Relaxed point defects in WS2 (P63/mmc)

Each is one defect in a periodic cell, named by the atoms that it adds and removes. Nearby atoms may have rearranged, and its site needn't be the most stable one. Unless it was free, the lattice is the bulk crystal's, which may come from another functional.

One interstitial S atom (S37W18, charge -2), relaxed in r2SCAN+rVV10:
55
Lattice="9.5099 0 0 4.7549 8.2358 0 0 0 12.4924" pbc="T T T"
S 1.608 0.947 1.74
S 7.902 0.939 1.737
S 4.754 0.954 1.722
S 3.187 3.673 1.723
S 6.321 3.669 1.726
S 9.508 3.662 1.694
S 4.748 6.413 1.733
S 7.91 6.43 1.693
S 11.101 6.429 1.695
W 3.17 1.85 3.319
W 9.505 1.837 3.28
W 6.328 1.852 3.322
W 4.753 4.582 3.325
W 7.917 4.585 3.253
W 11.089 4.582 3.252
W 6.328 7.337 3.28
W 9.5 7.34 3.25
W 12.675 7.334 3.281
S 1.578 0.928 4.848
S 4.752 0.913 4.849
S 7.928 0.929 4.846
S 3.15 3.689 4.848
S 6.359 3.688 4.85
S 9.508 3.689 4.814
S 4.753 6.431 4.847
S 7.934 6.416 4.81
S 11.072 6.412 4.812
S 9.512 1.805 7.64
S 7.906 4.548 7.637
S 11.114 4.547 7.637
S 6.337 7.308 7.639
S 9.512 7.323 7.636
S 12.687 7.309 7.636
S 3.191 1.824 7.674
S 6.331 1.82 7.676
S 4.756 4.547 7.671
W 1.59 0.902 9.206
W 4.765 0.895 9.235
W 7.936 0.898 9.206
W 3.175 3.654 9.233
W 6.347 3.651 9.233
W 9.512 3.655 9.163
W 4.759 6.399 9.204
W 7.936 6.385 9.164
W 11.095 6.387 9.165
S 6.363 7.296 10.748
S 12.657 7.289 10.746
S 3.164 1.807 10.791
S 6.354 1.806 10.793
S 9.516 1.825 10.752
S 4.756 4.574 10.791
S 7.943 4.568 10.761
S 11.078 4.565 10.763
S 9.511 7.281 10.764
S 4.75 8.226 12.491

One interstitial S atom (S37W18, charge -1, atomic moments summing to 0.8 μB), relaxed in r2SCAN+rVV10:
55
Lattice="9.5099 0 0 4.7549 8.2358 0 0 0 12.4924" pbc="T T T"
S 1.643 1.14 1.743
S 4.771 1.116 1.705
S 7.897 1.137 1.737
S 3.2 3.836 1.693
S 6.338 3.835 1.692
S 9.522 3.829 1.676
S 4.762 6.627 1.694
S 7.929 6.595 1.669
S 11.113 6.594 1.671
W 11.106 4.749 3.228
W 7.928 4.752 3.228
W 9.516 7.496 3.231
W 3.197 2.023 3.298
W 6.334 2.025 3.299
W 9.52 2.01 3.268
W 4.769 4.755 3.272
W 6.356 7.516 3.254
W 12.677 7.514 3.254
S 1.601 1.097 4.831
S 4.769 1.066 4.833
S 7.936 1.099 4.829
S 3.179 3.866 4.819
S 6.357 3.864 4.82
S 9.522 3.857 4.792
S 4.767 6.602 4.801
S 7.946 6.576 4.789
S 11.092 6.573 4.79
S 9.497 1.634 7.684
S 3.172 1.663 7.696
S 6.318 1.66 7.697
S 4.742 4.379 7.694
S 7.907 4.372 7.666
S 11.085 4.369 7.667
S 6.328 7.137 7.657
S 12.663 7.138 7.655
S 9.496 7.169 7.653
W 1.588 0.721 9.231
W 7.909 0.72 9.231
W 9.495 3.48 9.214
W 4.744 6.225 9.217
W 7.93 6.21 9.187
W 11.067 6.212 9.188
W 4.749 0.74 9.255
W 3.158 3.487 9.258
W 6.336 3.484 9.258
S 6.367 7.099 10.749
S 12.621 7.096 10.743
S 3.151 1.642 10.815
S 6.336 1.641 10.816
S 9.502 1.607 10.792
S 4.742 4.407 10.81
S 7.927 4.4 10.794
S 11.065 4.399 10.793
S 9.494 7.12 10.781
S 9.51 0.003 12.487

One interstitial W atom (S36W19, charge +4), relaxed in r2SCAN+rVV10:
55
Lattice="9.5099 0 0 4.7549 8.2358 0 0 0 12.4924" pbc="T T T"
S 7.941 0.914 1.527
S 3.227 3.624 1.529
S 6.406 3.634 1.538
S 1.667 0.772 1.584
S 4.806 0.87 1.551
S 9.575 3.63 1.552
S 4.916 6.402 1.574
S 8.002 6.36 1.585
S 11.149 6.361 1.554
W 3.232 1.802 3.096
W 6.376 1.801 3.101
W 9.57 1.788 3.098
W 4.806 4.517 3.091
W 7.986 4.524 3.123
W 11.164 4.526 3.107
W 9.576 7.279 3.126
W 12.739 7.275 3.09
W 6.444 7.247 3.204
S 7.982 0.878 4.65
S 1.653 0.896 4.684
S 4.813 0.897 4.672
S 3.24 3.622 4.667
S 6.384 3.617 4.672
S 9.582 3.598 4.666
S 4.796 6.348 4.682
S 8.039 6.335 4.721
S 11.184 6.37 4.667
S 3.077 1.865 7.822
S 6.224 1.902 7.763
S 9.468 1.886 7.804
S 4.681 4.64 7.822
S 7.879 4.617 7.812
S 11.025 4.613 7.819
S 9.451 7.34 7.812
S 12.612 7.34 7.801
S 6.28 7.358 7.838
W 7.819 0.99 9.28
W 1.522 0.959 9.401
W 4.688 0.958 9.359
W 3.1 3.71 9.381
W 6.278 3.712 9.362
W 9.457 3.719 9.394
W 7.89 6.432 9.383
W 11.033 6.434 9.388
W 4.693 6.45 9.392
S 9.344 1.837 10.911
S 3.116 1.874 10.933
S 6.261 1.877 10.901
S 4.689 4.605 10.935
S 7.858 4.6 10.947
S 9.459 7.366 10.933
S 12.593 7.465 10.901
S 11.037 4.613 10.956
S 6.334 7.314 10.96
W 4.762 8.235 12.48

One interstitial W atom (S36W19, charge +2), relaxed in r2SCAN+rVV10:
55
Lattice="9.5099 0 0 4.7549 8.2358 0 0 0 12.4924" pbc="T T T"
W 3.144 1.815 0.404
S 6.335 3.661 1.648
S 11.082 6.402 1.649
S 1.566 0.909 1.742
S 4.743 0.919 1.73
S 7.916 0.927 1.653
S 3.163 3.648 1.728
S 9.51 3.66 1.653
S 4.757 6.398 1.654
S 7.921 6.412 1.654
W 6.337 1.847 3.226
W 9.481 1.844 3.232
W 4.766 4.566 3.225
W 7.916 4.571 3.203
W 11.063 4.578 3.23
W 6.336 7.29 3.234
W 9.496 7.292 3.232
W 12.665 7.314 3.198
W 3.154 1.819 3.352
S 1.537 0.89 4.825
S 4.781 0.895 4.819
S 7.91 0.897 4.777
S 3.163 3.696 4.816
S 6.352 3.669 4.788
S 9.491 3.667 4.791
S 4.729 6.404 4.777
S 7.919 6.39 4.793
S 11.102 6.41 4.779
S 3.181 1.833 7.669
S 6.381 1.841 7.692
S 9.49 1.838 7.696
S 4.791 4.6 7.693
S 7.933 4.577 7.722
S 11.076 4.598 7.691
S 6.339 7.293 7.694
S 9.525 7.288 7.689
S 12.686 7.321 7.726
W 1.559 0.897 9.207
W 4.814 0.892 9.202
W 3.182 3.721 9.202
W 7.937 0.921 9.281
W 6.351 3.664 9.274
W 9.526 3.663 9.272
W 4.768 6.411 9.281
W 7.938 6.417 9.271
W 11.104 6.409 9.282
S 3.189 1.841 10.611
S 6.333 1.824 10.825
S 9.534 1.827 10.826
S 4.751 4.567 10.825
S 7.934 4.578 10.835
S 11.113 4.565 10.829
S 6.353 7.337 10.826
S 9.513 7.336 10.828
S 12.685 7.32 10.847

One interstitial W atom (S36W19, charge +3, atomic moments summing to 2.8 μB), relaxed in r2SCAN+rVV10:
55
Lattice="9.5099 0 0 4.7549 8.2358 0 0 0 12.4924" pbc="T T T"
S 1.59 0.908 1.635
S 4.78 0.915 1.593
S 7.96 0.913 1.642
S 3.191 3.668 1.59
S 6.372 3.669 1.584
S 9.536 3.668 1.611
S 4.779 6.427 1.638
S 7.953 6.41 1.612
S 11.121 6.411 1.616
W 3.208 1.842 3.149
W 4.778 4.552 3.15
W 6.341 1.845 3.152
W 9.529 1.853 3.203
W 7.943 4.574 3.164
W 11.119 4.574 3.166
W 6.379 7.308 3.203
W 9.531 7.325 3.167
W 12.683 7.311 3.207
S 1.63 0.931 4.729
S 4.779 0.934 4.719
S 7.93 0.933 4.735
S 3.207 3.658 4.719
S 6.354 3.659 4.72
S 9.535 3.679 4.739
S 4.782 6.385 4.734
S 7.963 6.402 4.739
S 11.107 6.402 4.742
S 3.157 1.834 7.744
S 6.301 1.834 7.747
S 4.729 4.557 7.747
S 9.482 1.85 7.751
S 7.91 4.576 7.765
S 11.057 4.578 7.767
S 6.335 7.302 7.75
S 9.485 7.302 7.766
S 12.634 7.305 7.757
W 1.582 0.925 9.279
W 4.733 0.911 9.319
W 7.885 0.928 9.283
W 3.145 3.662 9.32
W 6.321 3.662 9.322
W 9.486 3.683 9.336
W 4.735 6.382 9.283
W 7.923 6.39 9.333
W 11.056 6.394 9.337
S 9.485 1.809 10.847
S 6.305 7.322 10.843
S 3.143 1.824 10.87
S 6.311 1.826 10.874
S 4.728 4.568 10.875
S 7.892 4.566 10.902
S 11.073 4.568 10.895
S 9.484 7.32 10.893
S 12.674 7.328 10.851
W 0 0 12.489

One interstitial W atom (S36W19, charge +1, atomic moments summing to 0.8 μB), relaxed in r2SCAN+rVV10:
55
Lattice="9.5099 0 0 4.7549 8.2358 0 0 0 12.4924" pbc="T T T"
W 3.082 1.788 0.412
S 11.071 6.397 1.648
S 1.499 0.868 1.712
S 4.726 0.936 1.704
S 7.893 0.919 1.659
S 3.171 3.631 1.706
S 9.502 3.641 1.659
S 6.326 3.657 1.653
S 4.739 6.384 1.661
S 7.901 6.411 1.659
W 6.321 1.844 3.231
W 9.461 1.819 3.242
W 4.756 4.555 3.233
W 7.909 4.566 3.205
W 11.061 4.568 3.223
W 6.308 7.283 3.246
W 9.483 7.295 3.224
W 12.649 7.307 3.205
W 3.137 1.811 3.344
S 1.529 0.885 4.824
S 4.765 0.89 4.811
S 7.89 0.89 4.788
S 3.15 3.685 4.811
S 6.347 3.665 4.792
S 9.487 3.662 4.787
S 4.712 6.394 4.787
S 7.917 6.387 4.788
S 11.084 6.401 4.775
S 3.201 1.844 7.671
S 6.397 1.85 7.691
S 9.509 1.849 7.697
S 4.808 4.606 7.692
S 7.949 4.585 7.723
S 11.09 4.603 7.692
S 6.358 7.305 7.694
S 9.538 7.298 7.69
S 12.702 7.329 7.725
W 1.586 0.912 9.208
W 4.827 0.904 9.204
W 3.2 3.726 9.203
W 7.955 0.931 9.28
W 6.366 3.671 9.274
W 9.541 3.672 9.273
W 4.787 6.42 9.278
W 7.953 6.426 9.272
W 11.117 6.416 9.278
S 3.217 1.857 10.644
S 6.35 1.829 10.823
S 9.557 1.834 10.827
S 4.765 4.578 10.823
S 7.948 4.586 10.837
S 11.131 4.575 10.827
S 9.532 7.345 10.827
S 12.701 7.328 10.842
S 6.37 7.353 10.825

S in place of one W atom (S37W17, charge +1, atomic moments summing to 0.9 μB), loosely relaxed in r2SCAN+rVV10:
54
Lattice="9.5099 0 0 4.7549 8.2358 0 0 0 12.4924" pbc="T T T"
S 4.741 0.9 1.538
S 7.944 6.421 1.529
S 11.06 6.381 1.537
S 1.603 0.838 1.577
S 7.845 0.847 1.551
S 6.346 3.636 1.587
S 3.161 3.654 1.555
S 9.438 3.718 1.581
S 4.747 6.407 1.569
W 3.196 1.807 3.123
W 6.294 1.77 3.133
W 4.749 4.566 3.121
W 7.891 4.643 3.13
W 11.084 4.601 3.127
W 6.377 7.257 3.123
W 9.499 7.316 3.12
W 12.61 7.306 3.086
S 10.126 2.187 3.154
S 7.865 0.892 4.628
S 1.616 0.828 4.687
S 4.731 0.899 4.705
S 6.341 3.642 4.668
S 3.165 3.66 4.692
S 9.452 3.738 4.695
S 4.731 6.419 4.652
S 7.947 6.425 4.72
S 11.083 6.409 4.693
S 3.164 1.828 7.808
S 6.335 1.824 7.803
S 9.502 1.827 7.805
S 4.749 4.574 7.807
S 7.919 4.573 7.806
S 11.089 4.573 7.806
S 6.332 7.32 7.808
S 9.505 7.321 7.808
S 12.674 7.322 7.804
W 1.582 0.92 9.364
W 4.756 0.92 9.365
W 7.922 0.917 9.365
W 3.168 3.663 9.364
W 6.339 3.661 9.362
W 9.509 3.662 9.363
W 4.752 6.411 9.365
W 7.924 6.409 9.364
W 11.096 6.41 9.363
S 3.162 1.829 10.923
S 6.336 1.828 10.924
S 9.501 1.828 10.923
S 4.749 4.574 10.92
S 7.918 4.573 10.92
S 11.088 4.574 10.921
S 6.334 7.321 10.922
S 9.505 7.319 10.92
S 12.671 7.321 10.924

W in place of one S atom (S35W19, charge +2), loosely relaxed in r2SCAN+rVV10:
54
Lattice="9.5099 0 0 4.7549 8.2358 0 0 0 12.4924" pbc="T T T"
S 1.594 0.916 1.638
S 4.759 0.924 1.643
S 7.922 0.917 1.641
S 3.168 3.664 1.636
S 6.343 3.665 1.636
S 9.512 3.674 1.639
S 4.756 6.414 1.637
S 7.923 6.41 1.642
S 11.101 6.412 1.643
W 3.166 1.836 3.206
W 6.339 1.836 3.206
W 9.51 1.833 3.18
W 4.75 4.575 3.197
W 7.917 4.574 3.204
W 11.095 4.575 3.205
W 6.331 7.321 3.206
W 9.508 7.322 3.202
W 12.682 7.321 3.208
S 1.567 0.933 4.771
S 4.757 0.921 4.758
S 7.951 0.936 4.773
S 9.512 3.647 4.771
S 3.176 3.669 4.757
S 6.336 3.67 4.758
S 4.757 6.403 4.759
S 7.925 6.411 4.758
S 11.097 6.411 4.76
W 9.435 1.78 7.435
S 3.174 1.839 7.691
S 6.353 1.848 7.703
S 7.911 4.543 7.68
S 4.757 4.57 7.698
S 11.112 4.563 7.69
S 6.309 7.317 7.681
S 9.516 7.318 7.69
S 12.713 7.317 7.702
W 1.546 0.936 9.23
W 9.514 3.614 9.229
W 7.932 6.405 9.241
W 4.763 0.913 9.262
W 7.965 0.931 9.283
W 3.192 3.668 9.259
W 6.328 3.672 9.27
W 4.764 6.382 9.271
W 11.102 6.407 9.258
S 3.17 1.838 10.809
S 6.326 1.845 10.831
S 4.755 4.568 10.838
S 7.92 4.57 10.807
S 11.108 4.562 10.809
S 6.34 7.307 10.809
S 9.504 7.308 10.811
S 12.691 7.29 10.831
S 9.52 1.832 10.874

W in place of one S atom (S35W19, charge -2, atomic moments summing to 1.8 μB), loosely relaxed in r2SCAN+rVV10:
54
Lattice="9.5099 0 0 4.7549 8.2358 0 0 0 12.4924" pbc="T T T"
S 1.587 0.932 1.594
S 4.752 0.907 1.62
S 7.921 0.906 1.618
S 6.337 3.649 1.614
S 3.17 3.658 1.621
S 9.528 3.657 1.594
S 4.754 6.405 1.616
S 7.895 6.385 1.645
S 11.088 6.402 1.622
W 3.156 1.821 3.184
W 6.33 1.827 3.18
W 9.527 1.844 3.165
W 7.938 4.504 3.184
W 4.758 4.572 3.175
W 11.084 4.562 3.186
W 9.497 7.311 3.181
W 12.677 7.302 3.182
W 6.296 7.367 3.185
S 4.753 0.904 4.739
S 6.327 3.648 4.746
S 3.181 3.661 4.736
S 4.749 6.396 4.746
S 7.906 6.389 4.722
S 11.084 6.405 4.74
S 7.934 0.914 4.762
S 1.553 0.954 4.788
S 9.531 3.613 4.79
W 9.527 1.841 7.238
S 3.15 1.837 7.773
S 6.361 1.838 7.768
S 7.939 4.532 7.778
S 11.096 4.537 7.777
S 4.761 4.573 7.777
S 6.319 7.341 7.777
S 9.512 7.313 7.777
S 12.702 7.326 7.769
W 1.569 0.932 9.316
W 4.766 0.914 9.337
W 7.974 0.939 9.297
W 9.52 3.634 9.322
W 3.191 3.664 9.337
W 6.342 3.663 9.335
W 4.764 6.399 9.334
W 7.932 6.404 9.332
W 11.105 6.405 9.337
S 3.176 1.829 10.889
S 6.354 1.824 10.884
S 9.514 1.825 10.875
S 4.762 4.572 10.905
S 7.926 4.568 10.888
S 11.107 4.569 10.892
S 6.341 7.319 10.885
S 9.512 7.313 10.89
S 12.688 7.325 10.883

W in place of one S atom (S35W19, charge -4), relaxed in r2SCAN+rVV10:
54
Lattice="9.5099 0 0 4.7549 8.2358 0 0 0 12.4924" pbc="T T T"
S 4.747 0.921 1.72
S 3.17 3.656 1.691
S 6.336 3.656 1.696
S 4.752 6.399 1.7
S 7.918 6.397 1.724
S 11.098 6.392 1.721
S 1.511 0.942 1.81
S 7.99 0.947 1.809
S 9.502 3.577 1.805
W 3.141 1.869 3.274
W 6.346 1.866 3.268
W 7.891 4.533 3.273
W 11.119 4.525 3.274
W 4.752 4.568 3.26
W 6.294 7.301 3.273
W 9.505 7.312 3.276
W 12.715 7.298 3.27
W 9.502 1.821 3.486
S 4.752 0.927 4.807
S 3.185 3.665 4.845
S 6.33 3.662 4.844
S 4.755 6.39 4.844
S 7.927 6.401 4.811
S 11.101 6.392 4.81
S 1.626 0.911 5.106
S 7.881 0.892 5.113
S 9.525 3.693 5.093
W 9.503 1.825 6.516
S 3.188 1.849 7.669
S 6.33 1.851 7.664
S 4.761 4.571 7.685
S 7.897 4.57 7.676
S 11.127 4.567 7.671
S 6.326 7.29 7.675
S 9.525 7.326 7.706
S 12.699 7.288 7.664
W 1.551 0.938 9.12
W 7.981 0.939 9.11
W 9.516 3.617 9.122
W 3.187 3.663 9.244
W 6.335 3.666 9.244
W 4.762 6.388 9.242
W 4.767 0.923 9.267
W 7.936 6.409 9.255
W 11.11 6.403 9.263
S 9.511 1.826 10.667
S 3.129 1.811 10.769
S 6.391 1.816 10.771
S 7.959 4.544 10.763
S 11.064 4.539 10.768
S 4.755 4.567 10.828
S 9.517 7.318 10.817
S 6.333 7.356 10.762
S 12.698 7.357 10.768

W in place of one S atom (S35W19, charge +1, atomic moments summing to 0.9 μB), loosely relaxed in r2SCAN+rVV10:
54
Lattice="9.5099 0 0 4.7549 8.2358 0 0 0 12.4924" pbc="T T T"
S 1.602 0.915 1.614
S 4.764 0.923 1.62
S 7.927 0.917 1.617
S 3.176 3.664 1.615
S 6.348 3.665 1.616
S 9.519 3.674 1.613
S 4.762 6.412 1.616
S 7.931 6.41 1.619
S 11.107 6.412 1.619
W 3.174 1.834 3.184
W 6.344 1.835 3.184
W 9.518 1.833 3.155
W 4.756 4.575 3.178
W 7.924 4.574 3.181
W 11.103 4.576 3.181
W 6.339 7.319 3.182
W 9.514 7.321 3.179
W 12.688 7.321 3.185
S 1.576 0.929 4.745
S 4.763 0.919 4.739
S 7.957 0.935 4.746
S 9.52 3.647 4.742
S 3.181 3.667 4.739
S 6.344 3.668 4.739
S 4.764 6.405 4.74
S 7.933 6.41 4.739
S 11.103 6.411 4.74
W 9.4 1.871 7.385
S 3.149 1.839 7.716
S 6.352 1.838 7.725
S 7.92 4.518 7.709
S 11.101 4.537 7.717
S 4.754 4.571 7.727
S 6.299 7.323 7.711
S 9.509 7.312 7.71
S 12.716 7.33 7.722
W 1.523 0.939 9.258
W 4.754 0.908 9.28
W 7.965 0.927 9.309
W 9.514 3.623 9.294
W 3.186 3.66 9.283
W 6.326 3.66 9.293
W 4.759 6.391 9.292
W 7.926 6.401 9.264
W 11.1 6.402 9.277
S 3.164 1.823 10.824
S 7.905 4.575 10.839
S 11.112 4.571 10.845
S 6.344 7.317 10.827
S 9.499 7.305 10.827
S 6.32 1.832 10.85
S 9.515 1.822 10.896
S 4.752 4.569 10.859
S 12.678 7.295 10.856

W in place of one S atom (S35W19, charge -1, atomic moments summing to 2.6 μB), loosely relaxed in r2SCAN+rVV10:
54
Lattice="9.5099 0 0 4.7549 8.2358 0 0 0 12.4924" pbc="T T T"
S 1.594 0.905 1.636
S 4.762 0.913 1.641
S 7.928 0.906 1.639
S 3.169 3.653 1.638
S 6.347 3.652 1.64
S 9.515 3.658 1.637
S 4.759 6.401 1.64
S 7.926 6.396 1.642
S 11.105 6.397 1.643
W 3.167 1.822 3.204
W 6.347 1.822 3.208
W 9.515 1.82 3.184
W 4.752 4.561 3.201
W 7.926 4.559 3.207
W 11.094 4.561 3.207
W 6.337 7.311 3.206
W 9.511 7.309 3.2
W 12.685 7.312 3.209
S 1.573 0.919 4.782
S 4.759 0.906 4.761
S 7.956 0.923 4.786
S 9.516 3.627 4.788
S 3.175 3.653 4.765
S 6.341 3.654 4.764
S 4.76 6.393 4.763
S 7.931 6.398 4.763
S 11.098 6.399 4.764
W 9.464 1.822 7.192
S 3.151 1.84 7.749
S 6.315 7.341 7.75
S 6.358 1.838 7.753
S 7.932 4.54 7.752
S 4.759 4.577 7.756
S 11.094 4.551 7.753
S 9.509 7.319 7.756
S 12.696 7.331 7.754
W 1.556 0.934 9.284
W 4.758 0.917 9.318
W 7.956 0.934 9.293
W 9.512 3.635 9.29
W 3.184 3.668 9.313
W 6.338 3.665 9.317
W 4.759 6.403 9.315
W 7.927 6.409 9.31
W 11.099 6.409 9.319
S 9.508 1.829 10.849
S 3.162 1.831 10.865
S 6.339 1.831 10.875
S 4.756 4.575 10.884
S 7.926 4.571 10.865
S 11.096 4.567 10.868
S 6.337 7.326 10.862
S 9.505 7.316 10.872
S 12.683 7.318 10.874

W in place of one S atom (S35W19, charge -3, atomic moments summing to 0.9 μB), relaxed in r2SCAN+rVV10:
54
Lattice="9.5099 0 0 4.7549 8.2358 0 0 0 12.4924" pbc="T T T"
S 4.741 0.914 1.733
S 6.337 3.646 1.724
S 3.164 3.651 1.706
S 4.745 6.4 1.726
S 11.092 6.387 1.738
S 1.513 0.93 1.81
S 7.969 0.932 1.812
S 9.495 3.581 1.811
S 7.895 6.382 1.753
W 6.326 1.839 3.296
W 3.137 1.854 3.288
W 7.898 4.525 3.312
W 11.106 4.522 3.29
W 4.745 4.562 3.276
W 6.289 7.308 3.309
W 9.49 7.305 3.29
W 12.691 7.293 3.296
W 9.498 1.812 3.469
S 4.731 0.912 4.828
S 7.916 6.395 4.837
S 11.08 6.382 4.827
S 3.178 3.659 4.853
S 6.313 3.654 4.858
S 4.741 6.376 4.861
S 1.613 0.922 5.089
S 7.834 0.875 5.051
S 9.519 3.649 5.069
W 9.479 1.798 6.571
S 3.202 1.859 7.656
S 6.348 1.859 7.652
S 4.777 4.583 7.675
S 7.915 4.574 7.661
S 11.141 4.578 7.655
S 6.335 7.311 7.661
S 9.534 7.333 7.688
S 12.715 7.309 7.653
W 7.982 0.949 9.118
W 1.565 0.954 9.112
W 9.535 3.62 9.105
W 4.779 0.93 9.247
W 3.201 3.674 9.227
W 6.351 3.672 9.229
W 4.775 6.404 9.227
W 7.948 6.418 9.232
W 11.121 6.416 9.241
S 9.525 1.837 10.663
S 11.077 4.55 10.75
S 7.976 4.554 10.746
S 6.348 7.366 10.748
S 3.145 1.823 10.756
S 6.394 1.828 10.763
S 4.769 4.579 10.807
S 9.527 7.324 10.797
S 12.708 7.361 10.759

One W vacancy (S76W37, charge -4), relaxed in r2SCAN+rVV10:
113
Lattice="-11.0949 -8.2358 0 -12.6799 5.4905 0 -6.3399 0 -12.4924" pbc="T T T"
S -15.802 -7.343 -10.892
S -23.732 -4.587 -10.938
S -20.545 -4.607 -10.912
S -14.306 -4.606 -10.916
S -17.432 -4.482 -10.919
S -25.317 -1.852 -10.935
S -12.71 -1.854 -10.939
S -9.554 -1.855 -10.939
S -22.161 -1.84 -10.934
S -19.02 -1.768 -10.941
S -15.853 -1.779 -10.942
S -23.794 0.897 -10.933
S -20.61 0.946 -10.934
S -14.263 0.919 -10.94
S -11.131 0.886 -10.935
S -7.982 0.874 -10.895
S -17.439 0.959 -10.937
S -19.017 3.716 -10.913
S -15.809 3.651 -10.933
W -14.236 -6.458 -9.371
W -25.313 -3.679 -9.373
W -22.148 -3.677 -9.375
W -12.707 -3.681 -9.374
W -18.973 -3.595 -9.38
W -15.875 -3.599 -9.379
W -23.749 -0.933 -9.374
W -20.599 -0.882 -9.374
W -17.435 -0.865 -9.375
W -14.271 -0.9 -9.374
W -11.134 -0.945 -9.373
W -7.989 -0.924 -9.371
W -22.219 1.822 -9.373
W -15.832 1.834 -9.374
W -12.685 1.822 -9.374
W -9.532 1.763 -9.373
W -19.021 1.87 -9.373
W -17.375 4.586 -9.372
S -17.43 -4.505 -7.864
S -15.786 -7.35 -7.836
S -20.542 -4.603 -7.839
S -14.308 -4.602 -7.833
S -11.114 -4.594 -7.814
S -25.314 -1.853 -7.812
S -12.711 -1.854 -7.809
S -9.556 -1.857 -7.806
S -22.16 -1.84 -7.815
S -19.018 -1.773 -7.811
S -15.856 -1.783 -7.809
S -20.609 0.944 -7.813
S -14.263 0.918 -7.807
S -11.131 0.887 -7.811
S -7.987 0.872 -7.841
S -17.439 0.957 -7.811
S -15.806 3.649 -7.812
S -12.636 3.649 -7.81
S -19.017 3.714 -7.832
S -17.435 -6.404 -4.697
S -14.265 -6.407 -4.695
S -11.095 -6.404 -4.683
S -22.189 -3.657 -4.687
S -19.02 -3.659 -4.694
S -15.851 -3.661 -4.695
S -12.68 -3.662 -4.687
S -9.511 -3.661 -4.685
S -20.607 -0.914 -4.686
S -17.437 -0.915 -4.691
S -14.264 -0.914 -4.688
S -11.095 -0.915 -4.689
S -7.927 -0.912 -4.696
S -4.754 -0.911 -4.696
S -19.022 1.833 -4.688
S -15.85 1.832 -4.689
S -12.68 1.834 -4.687
S -9.51 1.831 -4.695
S -14.265 4.579 -4.688
W -12.683 -7.319 -3.122
W -20.606 -4.573 -3.125
W -17.435 -4.573 -3.131
W -14.265 -4.577 -3.126
W -11.096 -4.573 -3.119
W -7.927 -4.577 -3.123
W -22.189 -1.829 -3.119
W -19.023 -1.83 -3.125
W -15.851 -1.832 -3.128
W -12.681 -1.832 -3.124
W -9.509 -1.829 -3.126
W -6.341 -1.826 -3.127
W -17.436 0.917 -3.127
W -14.265 0.917 -3.125
W -11.094 0.918 -3.126
W -7.926 0.915 -3.132
W -4.753 0.917 -3.131
W -15.851 3.664 -3.126
W -12.679 3.665 -3.124
S -14.266 -6.406 -1.559
S -11.096 -6.405 -1.554
S -22.188 -3.657 -1.554
S -19.02 -3.66 -1.563
S -15.849 -3.661 -1.564
S -12.68 -3.66 -1.555
S -9.511 -3.659 -1.556
S -6.341 -3.658 -1.563
S -20.606 -0.916 -1.553
S -17.435 -0.914 -1.565
S -14.267 -0.915 -1.563
S -11.095 -0.914 -1.561
S -7.925 -0.912 -1.565
S -4.755 -0.912 -1.563
S -15.85 1.833 -1.564
S -12.679 1.834 -1.562
S -9.508 1.831 -1.565
S -6.34 1.832 -1.569
S -14.267 4.58 -1.557
